Relaxed structures from a DFT study of atomic N adsorbed on amorphous Al2O3 with 7.2 OH per nm²

They can include metastable forms and reference structures, such as a clean host or a free molecule. Learned potentials proposed many of the starting structures, and made any amorphous part.

A slab (Al36H14NO61, net moment 1 μB), relaxed in r2SCAN+rVV10 with the first 52 atoms held:
112
Lattice="10.3634 0 0 -0.0736 10.699 0 0 0 29" pbc="T T F"
H 0.559 4.656 5
H 9.607 0.713 5.199
H 5.632 10.403 5.731
O 0.467 5.129 5.829
O 9.748 10.666 5.761
H 9.216 6.821 6.071
O 5.081 10.394 6.52
H 5.85 3.325 6.611
H 1.074 0.032 6.696
O 8.667 6.339 6.703
O 9.895 2.857 6.856
O 7.309 9.059 6.923
O 7.394 1.112 7.008
O 5.21 2.731 7.013
O 2.407 3.369 7.13
Al 9.449 4.684 7.081
Al 1.776 5.05 7.104
O 2.843 6.349 7.106
Al 8.641 10.293 7.097
O 1.708 0.529 7.281
Al 1.059 2.227 7.485
Al 5.694 1.061 7.626
O 7.882 4.029 7.639
O 9.609 8.793 7.656
Al 8.473 2.212 7.85
Al 5.698 9.097 7.78
Al 8.071 7.673 7.858
O 3.776 9.044 8.201
Al 3.864 3.176 8.336
O 0.419 4.942 8.326
O 9.387 0.712 8.424
Al 3.141 7.388 8.432
O 4.031 1.361 8.509
O 6.329 7.542 8.528
Al 2.936 10.63 8.5
O 5.972 10.427 8.972
Al 6.879 4.149 9.114
O 0.801 2.328 9.245
O 5.134 4.168 9.174
Al 10.305 8.272 9.16
O 1.593 7.613 9.329
O 9.011 7.104 9.36
O 7.605 2.534 9.503
O 2.728 4.054 9.619
Al 0.226 0.58 9.739
O 4.096 6.629 9.674
Al 0.954 4.024 9.782
O 1.936 10.629 9.955
O 7.274 5.504 10.122
Al 5.875 6.843 10.183
O 9.971 9.604 10.252
Al 4.009 4.947 10.604
Al 5.929 10.116 10.639
Al 8.895 5.932 10.702
O 10.022 4.513 10.928
Al 8.047 1.802 11.07
Al 1.968 7.285 11.105
O 9.764 1.286 11.22
O 6.367 8.434 11.183
O 4.42 10.534 11.453
O 6.919 0.561 11.57
O 2.479 5.676 11.605
O 5.23 5.971 11.628
Al 2.604 10.429 11.638
O 4.53 3.558 11.739
O 0.215 7.389 11.651
Al 10.065 9.103 11.907
O 2.635 8.607 12.049
O 7.714 3.132 12.17
O 2.27 1.432 12.25
O 8.538 5.87 12.505
O 0.889 10.159 12.649
Al 0.387 1.164 12.734
Al 6.043 3.308 12.742
Al 3.479 2.585 12.782
Al 9.53 4.24 12.769
Al 7.006 8.456 12.881
O 8.757 8.591 12.94
Al 5.306 0.243 13.035
Al 2.128 5.319 13.328
Al 5.161 6.071 13.344
O 0.241 2.849 13.357
Al 9.855 6.942 13.424
O 5.081 1.929 13.457
O 0.416 5.407 13.479
H 1.194 3.213 13.634
O 2.556 3.694 13.74
O 6.497 7.088 13.83
O 6.541 9.953 13.765
O 3.698 10.292 13.816
O 9.351 0.85 13.903
O 6.067 4.643 13.905
Al 2.287 8.969 13.928
Al 7.624 5.564 14.139
N 3.469 6.418 14.062
O 0.795 7.915 14.216
O 8.611 4.06 14.387
O 3.53 7.691 14.464
Al 7.99 10.587 14.632
H 3.388 10.682 14.659
Al 9.155 2.437 14.874
O 8.817 6.672 14.96
H 0.575 8.172 15.122
H 8.526 7.526 15.343
O 7.587 1.485 15.371
O 1.925 9.895 15.424
H 1.115 10.382 15.583
O 8.46 9.34 15.747
H 6.941 1.718 16.038
O 10.145 2.295 16.267
H 0.378 2.987 16.546
H 8.74 9.579 16.631

A slab (Al36H14NO61, net moment 1 μB), relaxed in r2SCAN+rVV10 with the first 52 atoms held:
112
Lattice="10.3634 0 0 -0.0736 10.699 0 0 0 29" pbc="T T F"
H 0.559 4.656 5
H 9.607 0.713 5.199
H 5.632 10.403 5.731
O 0.467 5.129 5.829
O 9.748 10.666 5.761
H 9.216 6.821 6.071
O 5.081 10.394 6.52
H 5.85 3.325 6.611
H 1.074 0.032 6.696
O 8.667 6.339 6.703
O 9.895 2.857 6.856
O 7.309 9.059 6.923
O 7.394 1.112 7.008
O 5.21 2.731 7.013
O 2.407 3.369 7.13
Al 9.449 4.684 7.081
Al 1.776 5.05 7.104
O 2.843 6.349 7.106
Al 8.641 10.293 7.097
O 1.708 0.529 7.281
Al 1.059 2.227 7.485
Al 5.694 1.061 7.626
O 7.882 4.029 7.639
O 9.609 8.793 7.656
Al 8.473 2.212 7.85
Al 5.698 9.097 7.78
Al 8.071 7.673 7.858
O 3.776 9.044 8.201
Al 3.864 3.176 8.336
O 0.419 4.942 8.326
O 9.387 0.712 8.424
Al 3.141 7.388 8.432
O 4.031 1.361 8.509
O 6.329 7.542 8.528
Al 2.936 10.63 8.5
O 5.972 10.427 8.972
Al 6.879 4.149 9.114
O 0.801 2.328 9.245
O 5.134 4.168 9.174
Al 10.305 8.272 9.16
O 1.593 7.613 9.329
O 9.011 7.104 9.36
O 7.605 2.534 9.503
O 2.728 4.054 9.619
Al 0.226 0.58 9.739
O 4.096 6.629 9.674
Al 0.954 4.024 9.782
O 1.936 10.629 9.955
O 7.274 5.504 10.122
Al 5.875 6.843 10.183
O 9.971 9.604 10.252
Al 4.009 4.947 10.604
Al 5.917 10.106 10.631
Al 8.891 5.95 10.698
O 10.043 4.589 10.913
Al 8.032 1.808 11.086
Al 1.981 7.259 11.083
O 9.747 1.299 11.246
O 6.384 8.437 11.183
O 4.414 10.518 11.46
O 6.905 0.534 11.597
O 2.484 5.645 11.582
O 5.232 5.963 11.628
O 4.548 3.542 11.733
O 0.267 7.425 11.654
Al 2.588 10.376 11.685
Al 10.106 9.139 11.907
O 2.74 8.527 12.054
O 7.661 3.122 12.171
O 2.422 1.416 12.325
O 8.618 5.912 12.518
O 0.9 10.257 12.515
Al 0.566 1.29 12.66
Al 6.04 3.368 12.721
Al 9.701 4.375 12.786
Al 3.551 2.615 12.855
Al 7.067 8.495 12.86
O 8.81 8.569 12.935
Al 5.346 0.238 12.993
O 0.494 3.051 12.957
Al 2.278 5.375 13.333
Al 5.115 6.148 13.336
O 5.149 1.925 13.513
H 1.315 3.324 13.481
Al 9.945 7.06 13.469
O 0.558 5.554 13.569
O 2.752 3.793 13.833
O 6.493 7.134 13.792
O 6.535 9.936 13.805
O 3.827 10.066 13.843
O 6.056 4.707 13.906
O 3.485 6.611 13.888
Al 2.828 8.368 13.934
Al 7.639 5.631 14.074
N 9.803 1.214 14.24
O 0.942 8.108 14.17
O 8.675 4.127 14.339
O 9.36 10.69 14.686
H 0.661 8.8 14.783
H 3.771 10.192 14.807
O 8.825 6.73 14.958
H 6.466 1.841 15.142
Al 7.641 10.44 15.09
Al 8.856 2.608 15.19
O 7.353 1.505 15.342
H 8.439 7.506 15.406
O 3.033 8.73 15.657
O 7.632 9.161 16.236
H 2.758 8.101 16.321
O 9.387 2.705 16.806
H 9.989 3.38 17.112
H 8.085 9.248 17.075

A slab (Al36H14NO61, net moment 1 μB), relaxed in r2SCAN+rVV10 with the first 52 atoms held:
112
Lattice="10.3634 0 0 -0.0736 10.699 0 0 0 29" pbc="T T F"
H 0.559 4.656 5
H 9.607 0.713 5.199
H 5.632 10.403 5.731
O 0.467 5.129 5.829
O 9.748 10.666 5.761
H 9.216 6.821 6.071
O 5.081 10.394 6.52
H 5.85 3.325 6.611
H 1.074 0.032 6.696
O 8.667 6.339 6.703
O 9.895 2.857 6.856
O 7.309 9.059 6.923
O 7.394 1.112 7.008
O 5.21 2.731 7.013
O 2.407 3.369 7.13
Al 9.449 4.684 7.081
Al 1.776 5.05 7.104
O 2.843 6.349 7.106
Al 8.641 10.293 7.097
O 1.708 0.529 7.281
Al 1.059 2.227 7.485
Al 5.694 1.061 7.626
O 7.882 4.029 7.639
O 9.609 8.793 7.656
Al 8.473 2.212 7.85
Al 5.698 9.097 7.78
Al 8.071 7.673 7.858
O 3.776 9.044 8.201
Al 3.864 3.176 8.336
O 0.419 4.942 8.326
O 9.387 0.712 8.424
Al 3.141 7.388 8.432
O 4.031 1.361 8.509
O 6.329 7.542 8.528
Al 2.936 10.63 8.5
O 5.972 10.427 8.972
Al 6.879 4.149 9.114
O 0.801 2.328 9.245
O 5.134 4.168 9.174
Al 10.305 8.272 9.16
O 1.593 7.613 9.329
O 9.011 7.104 9.36
O 7.605 2.534 9.503
O 2.728 4.054 9.619
Al 0.226 0.58 9.739
O 4.096 6.629 9.674
Al 0.954 4.024 9.782
O 1.936 10.629 9.955
O 7.274 5.504 10.122
Al 5.875 6.843 10.183
O 9.971 9.604 10.252
Al 4.009 4.947 10.604
Al 8.896 5.942 10.709
Al 5.866 10.106 10.653
O 10.025 4.522 10.911
Al 8.05 1.831 11.068
Al 1.955 7.225 11.057
O 9.755 1.296 11.237
O 6.397 8.46 11.21
O 6.859 0.621 11.535
O 2.477 5.633 11.567
O 0.233 7.363 11.619
O 4.418 10.552 11.602
O 4.539 3.56 11.726
O 5.224 5.994 11.65
Al 2.577 10.374 11.659
Al 10.054 9.072 11.894
O 2.69 8.518 12.005
O 7.723 3.164 12.157
O 2.37 1.345 12.411
O 8.583 5.853 12.515
O 0.874 10.163 12.523
Al 0.454 1.164 12.724
Al 6.065 3.412 12.72
Al 3.574 2.553 12.83
Al 9.582 4.259 12.753
Al 5.649 0.369 13.031
Al 6.981 8.527 12.983
O 8.81 8.498 12.968
O 0.319 2.889 13.255
Al 2.235 5.281 13.301
Al 5.138 6.174 13.37
Al 9.925 6.931 13.421
O 5.207 2.007 13.477
O 0.51 5.405 13.462
H 1.256 3.224 13.575
O 2.644 3.678 13.766
Al 2.822 8.219 13.814
N 4.609 8.965 13.827
O 6.969 10.147 13.751
O 6.053 4.713 13.914
O 3.444 6.485 13.927
O 6.558 7.086 13.891
O 9.648 0.888 14.088
Al 7.66 5.58 14.137
O 1.006 7.819 14.186
O 4.524 10.269 14.305
O 8.657 4.058 14.372
Al 8.286 10.627 14.785
Al 9.35 2.523 14.947
H 1.638 10.152 14.892
H 3.316 10.201 14.883
O 8.914 6.639 14.973
H 0.752 8.176 15.044
O 2.426 9.625 15.068
H 8.649 7.492 15.367
O 7.896 1.498 15.588
O 8.763 9.319 15.83
H 7.101 1.785 16.036
O 0.096 2.618 16.25
H 0.584 3.423 16.415
H 8.938 9.499 16.754

A slab (Al36H14NO61, net moment 1 μB), relaxed in r2SCAN+rVV10 with the first 52 atoms held:
112
Lattice="10.3634 0 0 -0.0736 10.699 0 0 0 29" pbc="T T F"
H 0.559 4.656 5
H 9.607 0.713 5.199
H 5.632 10.403 5.731
O 0.467 5.129 5.829
O 9.748 10.666 5.761
H 9.216 6.821 6.071
O 5.081 10.394 6.52
H 5.85 3.325 6.611
H 1.074 0.032 6.696
O 8.667 6.339 6.703
O 9.895 2.857 6.856
O 7.309 9.059 6.923
O 7.394 1.112 7.008
O 5.21 2.731 7.013
O 2.407 3.369 7.13
Al 9.449 4.684 7.081
Al 1.776 5.05 7.104
O 2.843 6.349 7.106
Al 8.641 10.293 7.097
O 1.708 0.529 7.281
Al 1.059 2.227 7.485
Al 5.694 1.061 7.626
O 7.882 4.029 7.639
O 9.609 8.793 7.656
Al 8.473 2.212 7.85
Al 5.698 9.097 7.78
Al 8.071 7.673 7.858
O 3.776 9.044 8.201
Al 3.864 3.176 8.336
O 0.419 4.942 8.326
O 9.387 0.712 8.424
Al 3.141 7.388 8.432
O 4.031 1.361 8.509
O 6.329 7.542 8.528
Al 2.936 10.63 8.5
O 5.972 10.427 8.972
Al 6.879 4.149 9.114
O 0.801 2.328 9.245
O 5.134 4.168 9.174
Al 10.305 8.272 9.16
O 1.593 7.613 9.329
O 9.011 7.104 9.36
O 7.605 2.534 9.503
O 2.728 4.054 9.619
Al 0.226 0.58 9.739
O 4.096 6.629 9.674
Al 0.954 4.024 9.782
O 1.936 10.629 9.955
O 7.274 5.504 10.122
Al 5.875 6.843 10.183
O 9.971 9.604 10.252
Al 4.009 4.947 10.604
Al 8.885 5.936 10.698
Al 5.949 10.143 10.676
O 10.078 4.57 10.974
Al 8.074 1.776 11.06
Al 1.958 7.254 11.06
O 9.832 1.386 11.204
O 6.334 8.407 11.184
O 7.289 0.297 11.422
O 2.467 5.649 11.575
O 5.221 5.952 11.617
O 4.451 10.566 11.588
O 0.257 7.455 11.696
Al 2.567 10.394 11.692
O 4.499 3.549 11.794
Al 10.049 9.16 11.891
O 2.74 8.524 11.976
O 7.562 3 12.196
O 2.298 1.424 12.333
O 8.637 5.947 12.511
O 0.872 10.21 12.556
Al 0.421 1.218 12.709
Al 5.98 3.26 12.82
Al 9.745 4.419 12.832
Al 7.032 8.542 12.837
Al 3.472 2.584 12.851
O 8.797 8.658 13.003
Al 5.015 0.082 13.326
Al 2.289 5.362 13.313
Al 5.136 6.139 13.313
O 0.324 2.94 13.362
Al 9.962 7.09 13.489
O 4.995 1.852 13.558
O 0.585 5.583 13.582
H 1.258 3.26 13.706
O 2.638 3.758 13.829
O 6.492 7.151 13.78
Al 2.833 8.361 13.801
O 6.504 10.003 13.763
O 9.4 0.933 13.901
O 6.043 4.704 13.913
O 3.486 6.615 13.883
O 3.621 9.894 14.038
Al 7.64 5.636 14.063
O 8.67 4.158 14.304
O 1.025 8.109 14.271
Al 7.979 10.686 14.551
H 0.683 8.909 14.693
Al 9.145 2.519 14.819
O 8.842 6.753 14.944
O 7.555 1.597 15.261
H 8.541 7.595 15.341
O 8.453 9.475 15.716
H 6.885 1.833 15.901
O 3.155 8.207 15.96
H 3.371 10.029 16.12
O 10.062 2.468 16.272
H 2.845 7.451 16.475
H 0.171 3.24 16.577
H 8.817 9.769 16.552
N 3.109 9.301 16.804

A slab (Al36H14NO61, net moment 1 μB), relaxed in r2SCAN+rVV10 with the first 52 atoms held:
112
Lattice="10.3634 0 0 -0.0736 10.699 0 0 0 29" pbc="T T F"
H 0.559 4.656 5
H 9.607 0.713 5.199
H 5.632 10.403 5.731
O 0.467 5.129 5.829
O 9.748 10.666 5.761
H 9.216 6.821 6.071
O 5.081 10.394 6.52
H 5.85 3.325 6.611
H 1.074 0.032 6.696
O 8.667 6.339 6.703
O 9.895 2.857 6.856
O 7.309 9.059 6.923
O 7.394 1.112 7.008
O 5.21 2.731 7.013
O 2.407 3.369 7.13
Al 9.449 4.684 7.081
Al 1.776 5.05 7.104
O 2.843 6.349 7.106
Al 8.641 10.293 7.097
O 1.708 0.529 7.281
Al 1.059 2.227 7.485
Al 5.694 1.061 7.626
O 7.882 4.029 7.639
O 9.609 8.793 7.656
Al 8.473 2.212 7.85
Al 5.698 9.097 7.78
Al 8.071 7.673 7.858
O 3.776 9.044 8.201
Al 3.864 3.176 8.336
O 0.419 4.942 8.326
O 9.387 0.712 8.424
Al 3.141 7.388 8.432
O 4.031 1.361 8.509
O 6.329 7.542 8.528
Al 2.936 10.63 8.5
O 5.972 10.427 8.972
Al 6.879 4.149 9.114
O 0.801 2.328 9.245
O 5.134 4.168 9.174
Al 10.305 8.272 9.16
O 1.593 7.613 9.329
O 9.011 7.104 9.36
O 7.605 2.534 9.503
O 2.728 4.054 9.619
Al 0.226 0.58 9.739
O 4.096 6.629 9.674
Al 0.954 4.024 9.782
O 1.936 10.629 9.955
O 7.274 5.504 10.122
Al 5.875 6.843 10.183
O 9.971 9.604 10.252
Al 4.009 4.947 10.604
Al 5.9 10.131 10.65
Al 8.889 5.93 10.698
O 10.056 4.547 10.953
Al 8.029 1.815 11.085
Al 1.987 7.265 11.079
O 9.762 1.334 11.213
O 6.368 8.444 11.19
O 4.395 10.532 11.52
O 6.944 0.529 11.557
O 2.478 5.651 11.573
O 5.233 5.968 11.62
O 0.271 7.43 11.672
Al 2.55 10.397 11.683
O 4.52 3.56 11.772
Al 10.086 9.131 11.896
O 2.731 8.537 12.05
O 7.639 3.117 12.183
O 2.313 1.42 12.335
O 8.615 5.926 12.509
O 0.879 10.219 12.539
Al 0.401 1.202 12.719
Al 3.494 2.588 12.836
Al 6.016 3.314 12.787
Al 9.674 4.357 12.809
Al 7.061 8.504 12.866
O 8.813 8.62 12.965
Al 5.282 0.189 13.101
O 0.307 2.913 13.346
Al 2.27 5.362 13.32
Al 5.133 6.136 13.324
O 5.062 1.89 13.504
O 0.548 5.51 13.534
Al 9.961 7.038 13.453
H 1.246 3.252 13.663
O 2.631 3.746 13.799
O 6.494 7.14 13.803
O 6.604 9.984 13.784
O 9.398 0.919 13.927
O 6.049 4.707 13.914
O 3.498 6.59 13.874
Al 2.845 8.34 13.903
O 3.869 9.921 13.958
Al 7.644 5.626 14.092
O 1.005 8.029 14.195
O 8.658 4.137 14.344
Al 8.031 10.654 14.644
Al 9.164 2.51 14.865
O 8.861 6.743 14.938
H 3.907 10.055 14.978
H 0.88 8.18 15.141
O 7.597 1.564 15.347
H 8.569 7.59 15.337
O 2.888 8.409 15.793
O 8.461 9.42 15.788
H 6.966 1.78 16.034
O 10.11 2.463 16.294
N 3.536 9.435 16.348
H 0.301 3.201 16.543
H 8.971 9.671 16.559
H 3.441 9.328 17.362

A slab (Al36H14O61), relaxed in r2SCAN+rVV10 with the first 52 atoms held:
111
Lattice="10.3634 0 0 -0.0736 10.699 0 0 0 29" pbc="T T F"
H 0.559 4.656 5
H 9.607 0.713 5.199
H 5.632 10.403 5.731
O 0.467 5.129 5.829
O 9.748 10.666 5.761
H 9.216 6.821 6.071
O 5.081 10.394 6.52
H 5.85 3.325 6.611
H 1.074 0.032 6.696
O 8.667 6.339 6.703
O 9.895 2.857 6.856
O 7.309 9.059 6.923
O 7.394 1.112 7.008
O 5.21 2.731 7.013
O 2.407 3.369 7.13
Al 9.449 4.684 7.081
Al 1.776 5.05 7.104
O 2.843 6.349 7.106
Al 8.641 10.293 7.097
O 1.708 0.529 7.281
Al 1.059 2.227 7.485
Al 5.694 1.061 7.626
O 7.882 4.029 7.639
O 9.609 8.793 7.656
Al 8.473 2.212 7.85
Al 5.698 9.097 7.78
Al 8.071 7.673 7.858
O 3.776 9.044 8.201
Al 3.864 3.176 8.336
O 0.419 4.942 8.326
O 9.387 0.712 8.424
Al 3.141 7.388 8.432
O 4.031 1.361 8.509
O 6.329 7.542 8.528
Al 2.936 10.63 8.5
O 5.972 10.427 8.972
Al 6.879 4.149 9.114
O 0.801 2.328 9.245
O 5.134 4.168 9.174
Al 10.305 8.272 9.16
O 1.593 7.613 9.329
O 9.011 7.104 9.36
O 7.605 2.534 9.503
O 2.728 4.054 9.619
Al 0.226 0.58 9.739
O 4.096 6.629 9.674
Al 0.954 4.024 9.782
O 1.936 10.629 9.955
O 7.274 5.504 10.122
Al 5.875 6.843 10.183
O 9.971 9.604 10.252
Al 4.009 4.947 10.604
Al 5.879 10.118 10.639
Al 8.892 5.931 10.699
O 10.051 4.541 10.948
Al 8.015 1.817 11.089
Al 1.991 7.269 11.086
O 9.743 1.322 11.216
O 6.373 8.453 11.196
O 4.385 10.539 11.501
O 6.875 0.559 11.575
O 2.48 5.652 11.572
O 5.236 5.973 11.622
O 0.267 7.418 11.657
Al 2.551 10.393 11.681
O 4.517 3.564 11.767
Al 10.094 9.12 11.895
O 2.726 8.542 12.067
O 7.637 3.123 12.18
O 2.316 1.413 12.342
O 8.61 5.918 12.508
O 0.878 10.217 12.537
Al 0.4 1.198 12.719
Al 3.499 2.585 12.834
Al 6.015 3.338 12.782
Al 9.666 4.348 12.804
Al 7.071 8.508 12.878
Al 5.384 0.239 13.028
O 8.821 8.603 12.957
O 0.307 2.91 13.335
Al 2.268 5.363 13.32
Al 5.131 6.15 13.329
Al 9.955 7.024 13.444
O 5.079 1.909 13.497
O 0.542 5.495 13.524
H 1.252 3.252 13.648
O 2.625 3.74 13.791
O 6.497 7.147 13.808
O 6.66 10.005 13.786
O 9.414 0.918 13.941
O 6.048 4.718 13.915
O 3.497 6.582 13.876
Al 2.842 8.333 13.945
O 3.996 9.904 13.916
Al 7.644 5.624 14.098
O 0.985 8.004 14.176
O 8.656 4.128 14.345
Al 8.065 10.652 14.682
Al 9.192 2.513 14.874
O 8.863 6.732 14.94
H 4.103 9.906 14.881
H 0.939 8.01 15.142
H 8.578 7.579 15.342
O 7.64 1.559 15.398
O 2.965 8.492 15.729
O 8.475 9.401 15.811
H 7.052 1.771 16.122
H 2.563 9.213 16.214
O 10.172 2.474 16.282
H 0.341 3.227 16.534
H 8.98 9.621 16.594
